Relaxed structures: Fm-3m Au(100) on Fm-3m ThGe(100)

9 cells of Au(100) on 4 of ThGe(100), with [01-1] along [011]; the film is strained by −1.5% and −1.5% in the plane and +2.3% along its normal. The learned potential PET-MAD placed the film on the substrate, for up to three pairs of terminations. DFT then relaxed up to 6 Å on each side of the interface, with the rest of the substrate held and the rest of the film rigid, and the same atoms of each slab alone.

The interface (Au54Ge16Th16), relaxed in r2SCAN+rVV10:
86
Lattice="8.5902 0 0 0 8.5902 0 0 0 35.84" pbc="T T F"
Ge 0.007 0 6.841
Ge 4.302 0 6.841
Ge 0.007 4.295 6.841
Ge 4.302 4.295 6.841
Th 2.153 2.148 7.009
Th 6.448 2.148 7.009
Th 2.153 6.444 7.009
Th 6.448 6.444 7.009
Ge 2.146 2.153 9.941
Ge 6.441 2.153 9.941
Ge 2.146 6.448 9.941
Ge 6.441 6.448 9.941
Th 0.002 0.004 9.959
Th 4.297 0.004 9.959
Th 0.002 4.299 9.959
Th 4.297 4.299 9.959
Th 6.446 2.15 12.911
Th 2.152 2.15 12.987
Ge 0.019 4.311 12.964
Ge 4.284 4.313 12.969
Th 2.151 6.445 13.005
Th 6.447 6.445 12.987
Ge 0.018 8.578 12.963
Ge 4.285 8.577 12.968
Ge 6.449 2.148 15.76
Th 4.349 0.041 15.966
Th 8.554 0.046 15.959
Ge 2.16 2.146 16.026
Th 8.555 4.248 15.96
Th 4.348 4.253 15.968
Ge 6.455 6.441 16.027
Ge 2.151 6.443 16.312
Au 6.47 2.142 18.239
Au 0.752 2.141 18.284
Au 3.597 2.142 18.29
Au 6.478 5.015 18.288
Au 6.477 7.859 18.287
Au 0.815 5.059 18.639
Au 0.813 7.811 18.634
Au 3.566 5.059 18.664
Au 3.565 7.81 18.659
Au 7.891 0.731 20.446
Au 7.891 3.548 20.447
Au 5.076 0.735 20.456
Au 5.078 3.545 20.458
Au 2.183 0.755 20.615
Au 2.184 3.523 20.617
Au 5.103 6.436 20.622
Au 7.871 6.435 20.61
Au 2.185 6.435 20.82
Au 6.486 2.139 22.581
Au 0.729 2.139 22.663
Au 3.647 2.139 22.663
Au 0.728 4.973 22.703
Au 3.651 4.973 22.702
Au 6.487 4.975 22.663
Au 0.728 7.895 22.703
Au 3.651 7.896 22.702
Au 6.487 7.894 22.663
Au 2.189 0.706 24.754
Au 5.053 0.706 24.754
Au 7.916 0.706 24.754
Au 2.189 3.569 24.754
Au 5.053 3.569 24.754
Au 7.916 3.569 24.754
Au 2.189 6.433 24.754
Au 5.053 6.433 24.754
Au 7.916 6.433 24.754
Au 0.754 2.13 26.872
Au 3.618 2.13 26.872
Au 6.481 2.13 26.872
Au 0.754 4.993 26.872
Au 3.618 4.993 26.872
Au 6.481 4.993 26.872
Au 0.754 7.856 26.872
Au 3.618 7.856 26.872
Au 6.481 7.856 26.872
Au 2.188 0.699 28.974
Au 5.051 0.699 28.974
Au 7.914 0.699 28.974
Au 2.188 3.563 28.974
Au 5.051 3.563 28.974
Au 7.914 3.563 28.974
Au 2.188 6.426 28.974
Au 5.051 6.426 28.974
Au 7.914 6.426 28.974

The strained slab of Fm-3m Au(100) alone (Au54), relaxed in r2SCAN+rVV10:
54
Lattice="8.5902 0 0 0 8.5902 0 0 0 24" pbc="T T F"
Au 0.77 2.137 6.83
Au 3.633 2.138 6.83
Au 6.497 2.137 6.83
Au 0.77 5.001 6.83
Au 3.634 5.001 6.83
Au 6.497 5.001 6.83
Au 0.771 7.864 6.83
Au 3.634 7.864 6.83
Au 6.498 7.864 6.83
Au 2.2 0.706 8.877
Au 5.063 0.706 8.876
Au 7.927 0.705 8.877
Au 2.2 3.569 8.876
Au 5.063 3.569 8.876
Au 7.927 3.569 8.877
Au 2.2 6.433 8.877
Au 5.064 6.433 8.877
Au 7.927 6.432 8.876
Au 0.766 2.138 10.956
Au 3.629 2.138 10.955
Au 6.492 2.138 10.955
Au 0.766 5.001 10.955
Au 3.629 5.001 10.955
Au 6.492 5.002 10.955
Au 0.766 7.864 10.955
Au 3.629 7.865 10.955
Au 6.493 7.865 10.955
Au 2.195 0.705 13.054
Au 5.059 0.705 13.054
Au 7.922 0.705 13.054
Au 2.195 3.569 13.054
Au 5.059 3.569 13.054
Au 7.922 3.569 13.054
Au 2.195 6.432 13.054
Au 5.059 6.432 13.054
Au 7.922 6.432 13.054
Au 0.76 2.129 15.172
Au 3.623 2.129 15.172
Au 6.487 2.129 15.172
Au 0.76 4.993 15.172
Au 3.623 4.993 15.172
Au 6.487 4.993 15.172
Au 0.76 7.856 15.172
Au 3.623 7.856 15.172
Au 6.487 7.856 15.172
Au 2.193 0.699 17.273
Au 5.057 0.699 17.273
Au 7.92 0.699 17.273
Au 2.193 3.562 17.273
Au 5.057 3.562 17.273
Au 7.92 3.562 17.273
Au 2.193 6.426 17.273
Au 5.057 6.426 17.273
Au 7.92 6.426 17.273
